Relaxed structures: P4mm PbTiO3(100) on R-3m SnSb2Te4(0001)

2 cells of PbTiO3(100) on 2 of SnSb2Te4(0001), with [001] along [1-210]; the film is strained by +4.8% and −3.7% in the plane and +0.6% along its normal. The learned potential PET-MAD placed the film on the substrate, for up to three pairs of terminations. DFT then relaxed up to 6 Å on each side of the interface, with the rest of the substrate held and the rest of the film rigid, and the same atoms of each slab alone.

The interface (30 O, 10 Pb, 8 Sb, 4 Sn, 16 Te and 10 Ti atoms), relaxed in r2SCAN+rVV10:
78
Lattice="4.3329 0 0 0 7.5049 0 0 0 60.48" pbc="T T F"
Te 2.168 1.255 7.451
Te 0.002 5.007 7.451
Sb 0.004 0.007 9.117
Sb 2.171 3.759 9.117
Te 4.331 2.504 11.1
Te 2.165 6.256 11.1
Sn 2.167 1.251 12.973
Sn 0 5.003 12.973
Te 0 0 14.854
Te 2.167 3.752 14.854
Sb 0 2.502 16.829
Sb 2.167 6.254 16.829
Te 2.167 1.251 18.486
Te 0 5.003 18.486
Te 0 0 21.563
Te 2.167 3.752 21.563
Sb 0 2.502 23.221
Sb 2.167 6.254 23.221
Te 2.167 1.251 25.196
Te 0 5.003 25.196
Sn 0 0 27.076
Sn 2.167 3.752 27.076
Te 0.026 2.498 28.96
Te 2.14 6.245 28.97
Sb 2.072 1.351 30.939
Sb 0.112 5.087 30.947
Te 0.046 0.025 32.582
Te 2.12 3.766 32.624
O 1.331 1.748 35.395
O 1.327 5.526 35.388
Ti 0.951 3.636 35.623
O 3.541 3.634 35.606
Ti 0.93 7.387 35.654
O 3.512 7.387 35.706
Pb 3.006 1.762 37.353
Pb 3.006 5.513 37.361
O 1.287 3.638 37.451
O 1.306 7.385 37.475
O 1.371 1.761 39.415
Ti 0.934 3.64 39.446
O 3.515 3.634 39.434
O 1.372 5.511 39.417
Ti 0.936 7.393 39.448
O 3.515 7.385 39.421
Pb 2.937 1.8 41.369
O 1.323 3.622 41.371
Pb 2.937 5.552 41.369
O 1.323 7.375 41.371
O 1.379 1.756 43.328
O 3.514 3.59 43.332
Ti 0.935 3.653 43.329
O 1.379 5.509 43.328
O 3.514 7.342 43.332
Ti 0.935 7.405 43.329
Pb 2.937 1.8 45.287
O 1.323 3.622 45.289
Pb 2.937 5.552 45.287
O 1.323 7.375 45.289
O 1.379 1.756 47.246
O 3.514 3.59 47.25
Ti 0.935 3.653 47.247
O 1.379 5.509 47.246
O 3.514 7.342 47.25
Ti 0.935 7.405 47.247
Pb 2.919 1.771 49.173
O 1.327 3.628 49.189
Pb 2.919 5.524 49.173
O 1.327 7.381 49.189
O 1.416 1.755 51.145
O 1.416 5.508 51.145
Ti 0.925 3.635 51.196
O 3.495 3.626 51.221
Ti 0.925 7.387 51.196
O 3.495 7.378 51.221
O 1.354 3.632 53.041
O 1.354 7.385 53.041
Pb 2.771 1.759 53.051
Pb 2.771 5.511 53.051

The strained slab of P4mm PbTiO3(100) alone (30 O, 10 Pb and 10 Ti atoms), relaxed in r2SCAN+rVV10:
50
Lattice="4.3329 0 0 0 7.5049 0 0 0 30.72" pbc="T T F"
O 1.328 1.758 6.528
O 1.328 5.511 6.531
Ti 0.948 3.635 6.808
O 3.534 3.635 6.81
Ti 0.948 7.389 6.808
O 3.534 7.387 6.81
Pb 3.02 1.761 8.495
Pb 3.02 5.513 8.491
O 1.291 3.633 8.619
O 1.291 7.387 8.62
O 1.378 1.759 10.576
Ti 0.942 3.64 10.612
O 3.523 3.632 10.589
O 1.377 5.511 10.575
Ti 0.942 7.392 10.612
O 3.523 7.385 10.589
Pb 2.946 1.799 12.531
O 1.332 3.622 12.533
Pb 2.946 5.551 12.531
O 1.332 7.374 12.533
O 1.387 1.756 14.49
O 3.522 3.589 14.494
Ti 0.943 3.652 14.491
O 1.387 5.508 14.49
O 3.522 7.341 14.494
Ti 0.943 7.405 14.491
Pb 2.946 1.799 16.449
Pb 2.946 5.551 16.449
O 1.332 3.622 16.451
O 1.332 7.374 16.451
O 1.387 1.756 18.408
O 3.522 3.589 18.412
Ti 0.943 3.652 18.409
O 1.387 5.508 18.408
O 3.522 7.341 18.412
Ti 0.943 7.405 18.409
Pb 2.928 1.77 20.336
Pb 2.928 5.523 20.336
O 1.335 3.628 20.351
O 1.335 7.38 20.351
O 1.424 1.755 22.307
O 1.424 5.507 22.307
Ti 0.934 3.634 22.358
O 3.504 3.625 22.383
Ti 0.934 7.387 22.358
O 3.504 7.377 22.383
Pb 2.78 1.758 24.213
O 1.362 3.632 24.203
Pb 2.78 5.51 24.213
O 1.362 7.384 24.203

The interface (30 O, 10 Pb, 8 Sb, 4 Sn, 16 Te and 10 Ti atoms), relaxed in r2SCAN+rVV10:
78
Lattice="4.3329 0 0 0 7.5049 0 0 0 60.48" pbc="T T F"
Te 2.168 1.255 7.188
Te 0.002 5.007 7.188
Sb 0.004 0.007 8.854
Sb 2.171 3.759 8.854
Te 4.331 2.504 10.837
Te 2.165 6.256 10.837
Sn 2.167 1.251 12.71
Sn 0 5.003 12.71
Te 0 0 14.591
Te 2.167 3.752 14.591
Sb 0 2.502 16.566
Sb 2.167 6.254 16.566
Te 2.167 1.251 18.224
Te 0 5.003 18.224
Te 0 0 21.3
Te 2.167 3.752 21.3
Sb 0 2.502 22.958
Sb 2.167 6.254 22.958
Te 2.167 1.251 24.933
Te 0 5.003 24.933
Sn 0 0 26.813
Sn 2.167 3.752 26.813
Te 4.323 2.497 28.711
Te 2.174 6.253 28.705
Sb 2.208 1.257 30.682
Sb 4.295 5.034 30.672
Te 2.171 3.763 32.323
Te 4.323 0.004 32.375
Pb 2.687 1.864 35.584
O 1.242 3.735 35.599
Pb 2.688 5.612 35.585
O 1.264 7.488 35.588
Ti 0.828 3.736 37.444
O 3.389 3.731 37.417
Ti 0.835 7.488 37.44
O 3.398 7.484 37.41
O 1.315 1.858 37.486
O 1.315 5.612 37.486
O 1.235 3.733 39.438
O 1.236 7.485 39.435
Pb 2.833 1.871 39.454
Pb 2.833 5.623 39.454
Ti 0.843 0.003 41.378
O 1.287 1.859 41.377
O 3.422 3.692 41.38
Ti 0.843 3.756 41.378
O 1.287 5.612 41.377
O 3.422 7.445 41.38
Pb 2.845 1.902 43.336
O 1.231 3.725 43.337
Pb 2.845 5.655 43.336
O 1.231 7.478 43.337
Ti 0.843 0.003 45.295
O 1.287 1.859 45.295
O 3.422 3.692 45.298
Ti 0.843 3.756 45.295
O 1.287 5.612 45.295
O 3.422 7.445 45.298
Pb 2.845 1.902 47.253
O 1.231 3.725 47.255
Pb 2.845 5.655 47.253
O 1.231 7.478 47.255
O 1.284 1.862 49.206
Ti 0.844 3.745 49.179
O 3.429 3.735 49.196
O 1.284 5.614 49.206
Ti 0.844 7.498 49.179
O 3.429 7.488 49.196
O 1.19 3.736 51.169
O 1.19 7.488 51.169
Pb 2.916 1.867 51.301
Pb 2.916 5.62 51.301
Ti 0.835 3.741 52.982
O 3.418 3.74 52.984
Ti 0.835 7.494 52.982
O 3.418 7.492 52.984
O 1.207 1.862 53.279
O 1.207 5.614 53.279

The strained slab of P4mm PbTiO3(100) alone (30 O, 10 Pb and 10 Ti atoms), relaxed in r2SCAN+rVV10:
50
Lattice="4.3329 0 0 0 7.5049 0 0 0 30.72" pbc="T T F"
Pb 2.685 1.861 6.515
O 1.262 3.735 6.525
Pb 2.685 5.613 6.515
O 1.262 7.487 6.525
O 3.406 3.73 8.342
O 3.406 7.483 8.342
O 1.33 1.858 8.418
Ti 0.843 3.735 8.37
O 1.33 5.61 8.418
Ti 0.843 7.488 8.369
Pb 2.843 1.871 10.389
O 1.246 3.732 10.37
Pb 2.843 5.623 10.388
O 1.246 7.484 10.37
Ti 0.854 0.002 12.312
O 1.298 1.858 12.311
O 3.433 3.692 12.315
Ti 0.854 3.755 12.312
O 1.298 5.611 12.311
O 3.433 7.444 12.315
Pb 2.856 1.902 14.27
O 1.242 3.724 14.271
Pb 2.856 5.654 14.27
O 1.242 7.477 14.271
Ti 0.854 0.002 16.23
O 1.298 1.858 16.229
O 3.433 3.692 16.232
Ti 0.854 3.755 16.23
O 1.298 5.611 16.229
O 3.433 7.444 16.232
Pb 2.856 1.902 18.188
O 1.242 3.724 18.189
Pb 2.856 5.654 18.188
O 1.242 7.477 18.189
O 1.295 1.861 20.14
Ti 0.855 3.745 20.113
O 3.44 3.735 20.13
O 1.295 5.614 20.14
Ti 0.855 7.497 20.113
O 3.44 7.487 20.13
O 1.202 3.735 22.104
O 1.202 7.487 22.104
Pb 2.927 1.867 22.236
Pb 2.927 5.619 22.236
Ti 0.846 3.741 23.916
O 3.429 3.739 23.918
Ti 0.846 7.493 23.916
O 3.429 7.492 23.918
O 1.218 1.861 24.213
O 1.218 5.614 24.213
